Relaxed surfaces of Ba2LiMg2Al5N8 (P-1)

Miller indices refer to the conventional cell with roughly a = 6.0 Å, b = 7.7 Å, c = 10.2 Å, alpha = 82.7°, beta = 76.4°, gamma = 79.3°. A slab's termination, or an adsorbate's site, needn't be the most stable one. Unless it was free, the lattice is the bulk crystal's, which may come from another functional.

A (01-1) slab (30 Al, 12 Ba, 6 Li, 12 Mg and 48 N atoms), relaxed in r2SCAN with the first 48 atoms held:
108
Lattice="5.978 0 0 2.0322 12.9311 0 0 0 32.9197" pbc="T T F"
Al 7.067 7.326 12.585
N 1.705 2.295 12.669
Al 2.206 4.14 12.664
N 5.593 8.528 12.726
Ba 3.083 9.669 13.459
Ba 7.931 12.867 13.469
Ba 5.224 3.285 13.676
Ba 4.093 6.483 13.685
N 1.584 7.624 14.418
N 3.44 0.926 14.475
Al 4.971 12.012 14.48
Al 2.118 2.289 14.631
N 2.645 4.114 14.584
Al 6.088 8.826 14.559
Li 1.152 5.646 14.842
N 6.348 10.746 14.866
N 3.429 11.659 15.583
N 0.643 1.783 15.66
N 5.441 5.157 15.741
N 4.708 8.286 15.718
Al 3.641 4.558 16.201
Mg 2.554 7.786 16.182
Mg 4.424 1.23 16.283
Al 7.609 11.016 16.254
Mg 4.309 10.066 16.637
Al 1.124 0.281 16.665
Mg 6.179 3.511 16.738
Al 5.092 6.739 16.719
N 4.025 3.011 17.202
N 3.292 6.139 17.179
N 2.112 9.514 17.26
N 7.337 12.569 17.337
N 2.385 0.551 18.054
Li 1.603 5.651 18.078
N 6.088 7.183 18.336
Al 6.615 9.007 18.289
Al 2.645 2.471 18.36
N 5.293 10.371 18.445
Al 5.795 12.216 18.44
N 1.171 3.672 18.502
Ba 4.64 4.814 19.234
Ba 3.509 8.012 19.244
Ba 5.65 1.628 19.461
Ba 2.834 11.361 19.451
N 3.14 2.769 20.194
Al 1.666 3.971 20.335
Al 6.527 7.156 20.256
N 7.028 9.002 20.25
Ba 2.214 11.593 7.805
Ba 3.593 7.784 7.949
N 6.007 12.495 8.639
N 1.896 5.823 8.848
N 7.141 8.93 8.787
Al 2.737 0.8 9.14
Al 1.489 4.052 9.087
Li 5.598 10.497 9.057
N 2.666 2.657 9.279
Al 6.739 7.206 9.309
N 3.888 9.991 9.838
N 1.162 0.161 9.872
N 5.869 3.634 9.896
N 5.092 6.714 9.968
Al 4.126 2.995 10.408
Al 2.113 9.446 10.351
Mg 7.063 12.694 10.38
Mg 3.033 6.074 10.532
Mg 0.781 1.991 10.769
Al 5.556 5.153 10.929
Al 3.581 11.562 10.882
Mg 4.631 8.442 10.96
N 2.411 7.857 11.348
N 4.48 1.435 11.435
N 1.781 11.002 11.366
N 3.773 4.496 11.593
N 6.8 5.42 12.337
Li 6.063 10.526 12.302
Al 3.031 0.939 12.504
N 4.547 12.028 12.539
Al 5.702 10.358 20.416
N 6.218 12.2 20.38
Li 2.67 0.771 20.617
N 1.933 5.877 20.583
N 4.96 6.801 21.326
N 4.253 9.862 21.485
N 0.974 0.295 21.553
N 6.322 3.44 21.572
Mg 4.102 2.855 21.96
Al 3.177 6.144 21.991
Al 7.184 12.666 22.038
Mg 1.974 9.306 22.151
Mg 5.7 5.223 22.388
Al 4.607 8.302 22.512
Mg 3.703 11.534 22.54
Al 0.642 1.851 22.568
N 3.641 4.583 22.951
N 2.864 7.662 23.024
N 7.571 11.136 23.048
N 4.845 1.306 23.081
Al 1.994 4.091 23.611
N 6.067 8.64 23.641
Al 1.266 7.245 23.833
Al 5.996 10.497 23.779
Li 3.135 0.8 23.863
N 1.592 2.367 24.132
N 6.837 5.474 24.072
N 4.758 11.733 24.28
Ba 5.14 3.513 24.971
Ba 2.574 12.635 25.115
